Relaxed crystal structures

NaHoSe2 (R-3m), relaxed in r2SCAN:
{"group": "R-3m", "cell": {"a": 4.104, "c": 20.757}, "sites": [["Na", "3a", 0, 0, 0], ["Ho", "3b", 0, 0, 0.5], ["Se", "6c", 0, 0, 0.2432]]}
